Relaxed structures: KTa0.25Sb0.75O3/NaTaO3 on SrTiO3(001)

Each layer is strained to the substrate's lattice, and an alloy is one ordered cell. In a superlattice, the layers' middles were held while the interfaces relaxed.

A superlattice of the two layers (K11Na13O72Sb8Ta16), relaxed in r2SCAN:
120
Lattice="5.524 0 0 0 5.524 0 0.0001 0 47.1653" pbc="T T T"
Ta 5.509 0.01 0.007
Ta 2.774 2.772 0.01
O 4.027 1.265 0.097
O 4.258 4.026 0.095
O 2.691 2.761 2.014
K 5.521 2.75 2.025
O 0.07 5.522 2.013
K 2.763 5.512 2.024
O 1.391 1.367 4.03
O 4.151 1.386 3.969
Sb 2.757 2.758 4.002
O 1.37 4.128 4.031
O 4.134 4.147 3.969
Sb 0.004 5.52 3.998
O 2.78 2.76 5.986
K 5.523 2.76 5.98
K 2.764 5.521 5.98
O 5.51 5.522 5.988
Ta 0 0 7.98
O 1.384 1.383 7.98
O 4.141 1.384 7.98
Sb 2.762 2.762 7.98
O 1.383 4.14 7.98
O 4.14 4.141 7.98
O 0 0 9.978
K 2.762 0 9.985
K 0 2.762 9.985
O 2.762 2.762 9.98
Sb 0 0 11.97
O 1.38 1.383 11.97
O 4.141 1.38 11.97
Sb 2.762 2.762 11.97
O 1.383 4.144 11.97
O 4.144 4.141 11.97
O 0 0 13.962
K 2.762 0 13.955
K 0 2.762 13.955
O 2.762 2.762 13.959
O 1.385 1.38 15.946
O 1.377 4.135 15.936
O 4.141 1.386 15.974
Sb 2.759 2.762 15.953
O 4.135 4.143 15.962
Ta 0.003 5.521 15.955
K 5.517 2.751 17.938
K 2.759 5.521 17.948
O 2.708 2.785 17.951
O 0.041 5.509 17.95
Sb 5.519 0.007 19.941
O 4.013 1.257 19.885
Sb 2.77 2.768 19.935
O 4.264 4.03 19.885
O 1.273 1.497 19.978
O 1.533 4.299 20.089
O 5.354 0.033 21.907
Na 2.793 0.055 21.864
O 2.877 2.697 21.904
K 0.014 2.796 21.906
O 1.613 4.372 23.678
O 1.232 1.566 23.83
Ta 2.76 2.764 23.885
Ta 0.032 5.515 23.886
O 4.006 1.243 24.067
O 4.338 3.989 24.065
Na 0.011 2.688 25.822
O 2.474 2.878 25.828
O 0.317 5.519 25.831
Na 2.763 5.454 25.781
O 3.947 1.174 27.502
O 4.364 3.927 27.555
Ta 5.511 0.028 27.772
Ta 2.776 2.8 27.775
O 1.198 1.563 27.992
O 1.58 4.325 28.043
Na 2.739 0.138 29.705
O 3.136 2.675 29.711
Na 0.028 2.89 29.695
O 5.153 5.468 29.71
O 1.205 1.556 31.374
O 1.557 4.318 31.374
Ta 0 0 31.645
Ta 2.762 2.762 31.645
O 3.967 1.206 31.916
O 4.319 3.968 31.916
O 0.379 0.065 33.585
Na 5.501 2.646 33.585
O 2.383 2.827 33.585
Na 2.785 5.408 33.585
O 3.967 1.206 35.254
O 4.319 3.968 35.254
Ta 0 0 35.525
Ta 2.762 2.762 35.525
O 1.205 1.556 35.796
O 1.557 4.318 35.796
Na 2.739 0.116 37.465
O 3.141 2.697 37.465
Na 0.023 2.878 37.465
O 5.145 5.459 37.465
O 1.2 1.562 39.135
O 1.562 4.324 39.134
Ta 5.52 0.001 39.399
Ta 2.762 2.764 39.399
O 3.957 1.199 39.669
O 4.329 3.961 39.668
O 0.361 0.078 41.338
Na 5.502 2.635 41.35
O 2.401 2.842 41.338
Na 2.783 5.397 41.349
O 3.942 1.201 43.05
O 4.342 3.963 43.052
Ta 2.746 2.737 43.275
Ta 0.019 5.499 43.274
O 1.159 1.616 43.505
O 1.601 4.378 43.507
O 3.026 2.727 45.226
O 5.258 5.492 45.225
Na 2.779 0.064 45.252
Na 5.507 2.824 45.252
O 1.27 1.49 47.023
O 1.491 4.252 47.022
